Relaxed surfaces of ErNiZnSi2 (Cmmm)

Miller indices refer to the conventional cell with roughly a = 3.9 Å, b = 21.6 Å, c = 4.0 Å. A slab's termination, or an adsorbate's site, needn't be the most stable one. Unless it was free, the lattice is the bulk crystal's, which may come from another functional.

A (010) slab (2 Er, 2 Ni, 4 Si and 2 Zn atoms), relaxed in r2SCAN:
10
Lattice="3.8379 0 0 0 4.0603 0 0 0 23.5284" pbc="T T F"
Zn 1.919 2.03 7.659
Si 0 0 7.805
Ni 1.919 0 8.874
Er 0 2.03 10.091
Si 1.919 0 11.075
Si 0 0 12.454
Er 1.919 2.03 13.437
Ni 0 0 14.654
Si 1.919 0 15.723
Zn 0 2.03 15.869

A (131) slab (10 Er, 10 Ni, 20 Si and 10 Zn atoms), relaxed in r2SCAN with the first 10 atoms held:
50
Lattice="5.5871 0 0 -1.6325 11.4254 0 0 0 26.6025" pbc="T T F"
Zn 2.794 8.698 12.831
Ni 2.951 1.23 12.89
Si 4.269 5.085 12.908
Si 0 8.785 12.865
Er 0.157 2.345 13.328
Er 1.475 6.016 13.274
Si 2.951 3.276 13.695
Ni 4.269 7.131 13.713
Si 0 11.002 13.738
Zn 2.794 11.089 13.772
Si 4.16 7.143 7.753
Zn 2.422 10.779 7.846
Ni 2.496 3.387 7.942
Er -0.161 4.477 8.231
Si -0.125 10.871 8.188
Er 1.25 8.13 8.268
Si 2.64 5.508 8.365
Si 1.191 1.711 8.483
Zn 4.022 1.728 8.536
Ni 4 9.2 8.515
Ni -0.074 2.33 10.284
Si 1.376 6.11 10.341
Zn -0.23 9.73 10.437
Si 2.728 9.797 10.369
Er 2.791 3.452 10.693
Er 4.14 7.043 10.724
Zn 1.54 0.746 10.992
Si 0.015 4.353 11.131
Ni 1.352 8.151 11.12
Si 4.292 0.63 11.165
Si 2.928 7.732 15.437
Ni 0.281 0.21 15.483
Si 1.618 4.008 15.471
Zn 0.093 7.616 15.611
Er 3.079 1.319 15.878
Er 4.429 4.909 15.91
Si 2.859 9.99 16.233
Zn 0.23 10.057 16.165
Si 0.257 2.251 16.261
Ni 1.707 6.032 16.318
Zn 3.197 6.633 18.067
Si 0.441 6.65 18.119
Ni 1.587 10.587 18.087
Si 4.579 2.853 18.238
Er 0.382 0.232 18.335
Er 1.793 3.884 18.372
Si 0.125 8.916 18.414
Ni 4.724 4.974 18.661
Si 3.06 1.218 18.85
Zn 3.165 9.008 18.756

A (151) slab (10 Er, 10 Ni, 20 Si and 10 Zn atoms), relaxed in r2SCAN:
50
Lattice="5.5871 0 0 1.0039 12.7144 0 0 0 26.6196" pbc="T T F"
Ni 1.492 9.239 8.241
Si 0.722 7.09 8.265
Zn 3.268 7.63 8.295
Er 4.588 10.632 8.424
Si 2.323 0.604 8.459
Zn 0.712 4.502 8.73
Si 1.814 11.48 8.721
Er 5.067 1.567 9.04
Si 3.699 4.29 9.345
Ni 2.14 2.643 9.441
Ni 5.042 8.204 9.798
Si 3.762 6.362 10.54
Zn 0.833 6.312 10.629
Er 2.164 9.117 10.717
Si 6.193 11.923 10.765
Si 4.959 9.966 11.189
Er 2.364 0.026 11.334
Zn 3.59 2.738 11.386
Si 0.948 2.849 11.425
Ni 5.183 1.087 11.929
Ni 2.398 6.605 12.345
Si 1.078 4.811 12.817
Zn 3.912 4.863 12.845
Er 5.154 7.627 12.993
Si 3.596 10.396 13.069
Si 2.366 8.437 13.55
Er 6.395 11.206 13.626
Zn 1.047 1.255 13.774
Si 3.88 1.307 13.802
Ni 3.564 12.227 14.275
Ni 5.362 5.032 14.69
Si 4.011 3.27 15.195
Zn 1.369 3.38 15.234
Er 2.594 6.092 15.286
Si 1.004 8.867 15.43
Si 5.357 6.91 15.854
Er 3.798 9.716 15.903
Zn 5.129 12.521 15.99
Si 2.2 12.471 16.08
Ni 0.921 10.629 16.822
Ni 2.818 3.476 17.178
Si 1.259 1.828 17.274
Er 5.479 4.552 17.58
Zn 4.247 1.617 17.89
Si 4.148 7.353 17.899
Si 2.635 5.514 18.161
Er 1.375 8.201 18.196
Zn 2.694 11.203 18.325
Ni 4.47 9.594 18.378
Si 5.24 11.743 18.355

A (061) slab (16 Er, 16 Ni, 32 Si and 16 Zn atoms), relaxed in r2SCAN with the first 36 atoms held:
80
Lattice="3.8379 0 0 0 32.3363 0 0 0 25.2256" pbc="T T F"
Ni 0 4.65 10.79
Si 1.919 10.072 10.752
Si 0 15.384 10.841
Ni 1.919 20.818 10.79
Si 0 26.24 10.752
Si 1.919 31.553 10.841
Er 1.919 6.967 11.222
Er 0 23.135 11.222
Er 0 12.26 11.333
Er 1.919 28.428 11.333
Si 1.919 3.843 11.715
Si 0 20.011 11.715
Si 0 9.155 11.803
Ni 1.919 14.577 11.766
Si 1.919 25.323 11.803
Ni 0 30.745 11.766
Zn 0 0.685 12.246
Zn 1.919 16.853 12.246
Zn 0 5.433 12.98
Zn 1.919 21.601 12.98
Si 1.919 13.131 13.422
Si 0 29.299 13.422
Si 1.919 2.275 13.511
Ni 0 7.709 13.46
Si 0 18.443 13.511
Ni 1.919 23.877 13.46
Er 1.919 10.026 13.892
Er 0 26.194 13.892
Er 0 15.319 14.003
Er 1.919 31.487 14.003
Ni 0 1.468 14.436
Si 1.919 6.902 14.385
Ni 1.919 17.636 14.436
Si 0 23.07 14.385
Si 0 12.214 14.473
Si 1.919 28.382 14.473
Zn 1.919 31.144 7.917
Si 1.919 7.096 8.094
Si 0 23.312 8.095
Zn 0 14.991 8.192
Ni 0 0.42 8.331
Si 0 12.371 8.336
Si 1.919 28.591 8.348
Er 0 9.303 8.698
Er 1.919 25.501 8.708
Er 1.919 4.081 8.778
Er 0 20.322 8.786
Ni 1.919 11.438 9.045
Si 0 17.32 9.014
Si 0 6.211 9.146
Ni 0 27.711 9.097
Si 1.919 0.99 9.245
Si 1.919 22.427 9.156
Zn 1.919 13.769 9.366
Zn 0 30.192 9.353
Ni 1.919 16.163 9.764
Zn 0 2.346 10.046
Zn 1.919 18.526 10.192
Zn 1.919 19.928 15.034
Zn 0 3.772 15.18
Ni 1.919 22.291 15.462
Zn 0 8.262 15.872
Zn 1.919 24.686 15.86
Si 1.919 5.128 15.981
Ni 0 10.743 16.128
Si 1.919 16.027 16.07
Si 0 32.243 16.079
Si 0 21.134 16.212
Ni 1.919 27.016 16.18
Er 1.919 2.037 16.448
Er 0 18.132 16.439
Er 1.919 12.953 16.518
Er 0 29.152 16.527
Ni 0 5.698 16.895
Si 1.919 9.863 16.878
Si 0 26.083 16.889
Zn 0 23.463 17.033
Si 0 15.142 17.13
Si 1.919 31.358 17.132
Zn 1.919 7.311 17.309
